Relaxed structures from a DFT study of interstitial N at the Σ3 (112)[1-10] symmetric tilt grain boundary in L12 Al3Sc

They can include metastable forms and reference structures, such as a clean host or a free molecule. Learned potentials proposed many of the starting structures, and made any amorphous part.

A bicrystal and its third vector (Al180NSc60), relaxed in r2SCAN:
241
Lattice="11.5587 7.0782 -0.0028 -11.5587 7.0782 0.0045 -0.0081 0.0032 25.5829" pbc="T T T"
Sc 0.002 2.245 0.124
Sc 0.003 9.324 0.121
Al -7.165 4.609 0.358
Al -4.393 4.611 0.358
Al 4.393 4.61 0.353
Al 7.166 4.61 0.355
Al -1.481 4.697 0.418
Al 1.483 4.699 0.413
Al -1.479 11.776 0.422
Al 1.485 11.776 0.417
Sc -2.955 2.211 0.863
Sc 2.957 2.211 0.857
Al -5.777 9.195 0.869
Al 5.781 9.195 0.866
Sc -2.953 9.288 0.861
Sc 2.958 9.287 0.857
Al -10.168 7.022 1.828
Al -1.387 7.021 1.828
Al 1.389 7.021 1.822
Al 10.173 7.022 1.827
Al -7.182 6.942 1.862
Al -4.373 6.942 1.864
Al 4.377 6.941 1.858
Al 7.185 6.941 1.86
Al -2.897 4.57 2.747
Al 2.9 4.568 2.742
Al -2.897 11.646 2.749
Al 2.901 11.647 2.744
Sc -5.778 4.56 2.777
Sc 0.001 4.613 2.776
Sc 5.78 4.559 2.772
Sc 0.002 11.691 2.779
Al -1.424 2.221 3.414
Al 1.426 2.219 3.408
Al -1.424 9.298 3.413
Al 1.425 9.297 3.406
Al -7.223 9.278 3.474
Al -4.334 9.278 3.472
Al 4.337 9.277 3.466
Al 7.225 9.278 3.468
Al 0.001 6.979 4.349
Sc 2.885 6.963 4.349
Al 5.78 6.958 4.35
Sc -8.673 6.965 4.356
Al -5.777 6.96 4.356
Sc -2.883 6.964 4.356
Sc 8.677 6.964 4.351
Al 0.003 14.06 4.35
Al -7.223 4.608 5.227
Al -4.33 4.607 5.228
Al -1.444 4.619 5.223
Al 1.448 4.619 5.219
Al 4.335 4.607 5.224
Al 7.227 4.607 5.222
Al -1.443 11.698 5.223
Al 1.447 11.699 5.219
Al 2.886 2.249 5.987
Al -2.879 2.25 5.985
Sc 0.004 2.257 5.975
Sc -5.777 9.313 6.001
Al -2.88 9.328 5.985
Sc 0.001 9.335 5.97
Al 2.884 9.327 5.977
Sc 5.782 9.311 5.991
Al 4.328 6.948 6.85
Al -7.228 6.95 6.858
Al -4.325 6.949 6.857
Al 7.233 6.949 6.851
Al -10.114 6.966 6.871
Al -1.439 6.962 6.868
Al 1.442 6.962 6.861
Al 10.124 6.965 6.865
Al -5.776 4.588 7.745
Al 0.002 4.615 7.747
Al 5.781 4.588 7.746
Al 0.003 11.696 7.743
Sc -2.889 4.604 7.767
Sc 2.894 4.604 7.759
Sc -2.887 11.684 7.758
Sc 2.895 11.682 7.754
Al -1.431 2.243 8.474
Al 1.437 2.247 8.48
Al -7.225 9.296 8.472
Al -4.325 9.294 8.467
Al -1.431 9.319 8.474
Al 1.436 9.316 8.462
Al 4.33 9.294 8.456
Al 7.229 9.293 8.454
Sc -5.772 6.943 9.333
Sc 5.781 6.949 9.324
Al -2.894 6.947 9.387
Al 2.901 6.948 9.369
Al -8.648 6.955 9.368
Sc 0.003 6.982 9.395
Al 8.66 6.953 9.368
Sc 0.007 14.068 9.414
Al -1.484 4.685 10.394
Al 1.499 4.697 10.39
Al -1.497 11.772 10.366
Al 1.497 11.764 10.36
Al -7.204 4.656 10.476
Al -4.353 4.661 10.483
Al 4.363 4.658 10.459
Al 7.205 4.659 10.471
Sc -2.899 2.266 10.83
Sc -2.878 9.349 10.846
Sc 2.883 9.345 10.83
Sc 2.882 2.27 10.855
Al -5.769 9.319 10.878
Al 5.775 9.325 10.873
Al 0 9.424 10.933
Al -0.009 2.371 10.964
Al -9.97 6.976 11.89
Al -7.198 6.977 11.903
Al -4.339 6.984 11.909
Al -1.547 7.009 11.923
Al 1.551 7.022 11.905
Al 4.363 7.002 11.884
Al 7.209 6.987 11.899
Al 9.986 7.031 11.904
Sc -0.01 11.91 12.912
Sc 0.052 4.78 13.025
Al -7.133 9.532 13.129
Al -4.389 9.539 13.15
Al 4.385 9.549 13.14
Al 7.156 9.546 13.143
Al 1.474 2.324 13.213
Al -1.531 2.369 13.21
Al -1.479 9.436 13.216
Al 1.474 9.474 13.196
Sc 3.005 4.891 13.577
Al 5.819 4.977 13.649
Sc 2.953 11.941 13.648
Sc -2.953 4.858 13.663
Al -5.781 4.958 13.663
Sc -2.95 11.933 13.651
N 1.509 3.704 14.596
Al -10.194 7.112 14.609
Al -1.37 7.113 14.645
Al 10.147 7.116 14.617
Al -7.205 7.22 14.638
Al 1.386 7.199 14.608
Al 4.396 7.224 14.645
Al -4.386 7.219 14.654
Al 7.188 7.218 14.655
Al -2.933 2.509 15.547
Al 2.892 2.563 15.511
Al -2.911 9.594 15.54
Al 2.886 9.591 15.531
Sc -0.045 2.448 15.57
Sc -5.799 9.61 15.565
Sc -0.014 9.56 15.57
Sc 5.762 9.604 15.565
Al 1.354 4.895 16.131
Al -1.485 4.862 16.236
Al -1.442 11.938 16.216
Al 1.416 11.943 16.207
Al -7.241 4.889 16.262
Al -4.358 4.885 16.262
Al 4.351 4.892 16.269
Al 7.216 4.885 16.261
Sc -8.702 7.221 17.124
Al -5.809 7.212 17.139
Sc -2.908 7.205 17.148
Al -0.032 7.191 17.127
Sc 2.867 7.184 17.12
Al 5.771 7.204 17.143
Sc 8.662 7.198 17.149
Al -0.021 0.091 17.151
Al -1.477 2.458 18.03
Al 1.425 2.46 18.019
Al -1.466 9.545 18.017
Al 1.432 9.54 18.006
Al -7.238 9.567 18.031
Al -4.348 9.559 18.023
Al 4.315 9.554 18.012
Al 7.205 9.554 18.021
Sc -0.015 4.822 18.741
Al -2.903 4.837 18.781
Al 2.877 4.814 18.754
Sc 5.768 4.849 18.79
Sc -5.798 4.855 18.786
Al -2.896 11.911 18.783
Sc -0.015 11.902 18.768
Al 2.865 11.914 18.769
Al -7.25 7.213 19.644
Al 1.428 7.184 19.636
Al 4.311 7.208 19.638
Al 7.215 7.213 19.649
Al -10.134 7.198 19.655
Al -4.347 7.216 19.652
Al -1.459 7.197 19.655
Al 10.1 7.196 19.66
Al -0.019 2.469 20.531
Sc 2.877 2.478 20.543
Al -0.017 9.545 20.528
Sc 2.873 9.55 20.543
Al -5.792 9.571 20.541
Al 5.759 9.572 20.534
Sc -2.913 2.479 20.557
Sc -2.908 9.558 20.56
Al -1.449 4.842 21.26
Al 1.417 4.84 21.252
Al -7.247 4.867 21.252
Al -4.349 4.868 21.257
Al 4.312 4.867 21.252
Al 7.213 4.866 21.258
Al -1.448 11.92 21.268
Al 1.418 11.919 21.26
Sc -5.795 7.214 22.127
Sc 5.764 7.214 22.121
Sc -0.016 0.105 22.189
Al -8.674 7.207 22.169
Al -2.917 7.206 22.169
Sc -0.014 7.181 22.179
Al 2.887 7.204 22.161
Al 8.64 7.208 22.169
Al 1.478 9.466 23.149
Al -1.509 2.39 23.16
Al 1.476 2.389 23.152
Al -1.511 9.465 23.163
Al -7.216 9.501 23.268
Al -4.376 9.5 23.276
Al 4.342 9.499 23.262
Al 7.182 9.5 23.266
Sc -2.9 4.807 23.634
Sc 2.866 4.807 23.628
Sc -2.899 11.887 23.638
Sc 2.868 11.885 23.63
Al -0.017 4.739 23.724
Al -5.796 4.838 23.673
Al 5.763 4.839 23.671
Al -0.015 11.817 23.729
Al -10.014 7.129 24.695
Al -1.574 7.128 24.696
Al 1.543 7.129 24.687
Al 9.983 7.129 24.694
Al -7.224 7.174 24.696
Al -4.363 7.173 24.697
Al 4.332 7.174 24.691
Al 7.193 7.176 24.694

A bicrystal and its third vector (Al90NSc30), relaxed in r2SCAN:
121
Lattice="11.5587 0 -0.008 0 7.0782 0.0011 -0.0176 0.0039 25.5959" pbc="T T T"
Sc -0.001 2.246 0.125
Al 4.389 4.613 0.356
Al 7.163 4.614 0.359
Al 1.481 4.699 0.416
Al 10.076 4.698 0.419
Al 5.779 2.125 0.872
Sc 2.956 2.213 0.857
Sc 8.602 2.213 0.862
Al 1.388 7.024 1.824
Al 10.169 7.025 1.83
Al 4.374 6.945 1.859
Al 7.183 6.945 1.863
Al 2.897 4.577 2.744
Al 8.658 4.576 2.748
Sc -0.002 4.617 2.781
Sc 5.777 4.565 2.776
Al 1.422 2.223 3.407
Al 10.131 2.225 3.414
Al 4.333 2.204 3.47
Al 7.222 2.205 3.471
Al 0 6.986 4.355
Sc 2.883 6.971 4.355
Al 5.778 6.964 4.355
Sc 8.674 6.969 4.358
Al 1.446 4.627 5.224
Al 4.333 4.614 5.228
Al 7.226 4.612 5.228
Al 10.113 4.626 5.227
Sc 5.779 2.239 5.997
Sc 0.002 2.263 5.979
Al 2.883 2.254 5.988
Al 8.678 2.255 5.987
Al 1.442 6.97 6.871
Al 4.327 6.954 6.856
Al 7.231 6.954 6.858
Al 10.122 6.97 6.873
Al 5.78 4.593 7.748
Al 0 4.625 7.756
Sc 2.892 4.609 7.76
Sc 8.672 4.61 7.766
Al 4.329 2.224 8.468
Al 7.229 2.221 8.462
Al 10.126 2.248 8.479
Al 1.435 2.25 8.481
Sc 5.785 6.95 9.331
Sc 0.006 6.998 9.418
Al 2.906 6.955 9.366
Al 8.663 6.951 9.384
Al 1.495 4.691 10.39
Al 10.069 4.689 10.397
Al 4.354 4.658 10.46
Al 7.208 4.663 10.479
Sc 8.66 2.266 10.838
Al 5.78 2.246 10.875
Sc 2.877 2.268 10.855
Al 11.544 2.375 10.959
Al 1.578 6.968 11.9
Al 4.366 6.993 11.892
Al 7.216 6.985 11.911
Al 9.994 7.01 11.933
Sc 0.039 4.786 13.034
Al 4.411 2.453 13.129
Al 1.461 2.343 13.209
Al 10.024 2.35 13.22
Al 7.155 2.462 13.152
Sc 3.005 4.883 13.579
Sc 8.605 4.849 13.664
Al 5.814 4.971 13.668
Al 1.359 0.098 14.602
Al 4.372 0.147 14.636
N 1.492 3.716 14.6
Al 10.165 0.016 14.651
Al 7.173 0.144 14.661
Al 2.871 2.561 15.509
Sc 5.734 2.537 15.57
Al 8.607 2.513 15.555
Sc 11.491 2.465 15.574
Al 1.337 4.899 16.141
Al 4.326 4.9 16.276
Al 7.188 4.89 16.269
Al 10.05 4.862 16.252
Sc 2.834 0.132 17.107
Al 5.734 0.139 17.145
Al 11.5 0.103 17.138
Sc 8.633 0.128 17.16
Al 1.406 2.46 18.023
Al 4.296 2.493 18.031
Al 7.183 2.484 18.034
Al 10.054 2.463 18.04
Sc 11.523 4.82 18.748
Al 2.854 4.821 18.762
Al 8.635 4.839 18.792
Sc 5.742 4.858 18.796
Al 1.406 0.107 19.641
Al 4.286 0.134 19.643
Al 7.189 0.141 19.663
Al 10.075 0.119 19.665
Sc 2.849 2.474 20.547
Al 5.739 2.493 20.544
Al 11.515 2.469 20.53
Sc 8.624 2.483 20.57
Al 1.394 4.839 21.265
Al 10.088 4.844 21.274
Al 4.288 4.869 21.261
Al 7.187 4.868 21.272
Sc 5.741 0.137 22.134
Al 2.863 0.126 22.171
Al 8.618 0.129 22.179
Sc 11.523 0.105 22.184
Al 1.453 2.391 23.16
Al 10.027 2.39 23.172
Al 4.319 2.424 23.268
Al 7.159 2.425 23.278
Sc 2.843 4.808 23.642
Sc 8.636 4.81 23.649
Al 11.52 4.743 23.731
Al 5.74 4.84 23.684
Al 1.524 0.055 24.7
Al 4.31 0.099 24.703
Al 7.172 0.1 24.707
Al 9.96 0.053 24.707
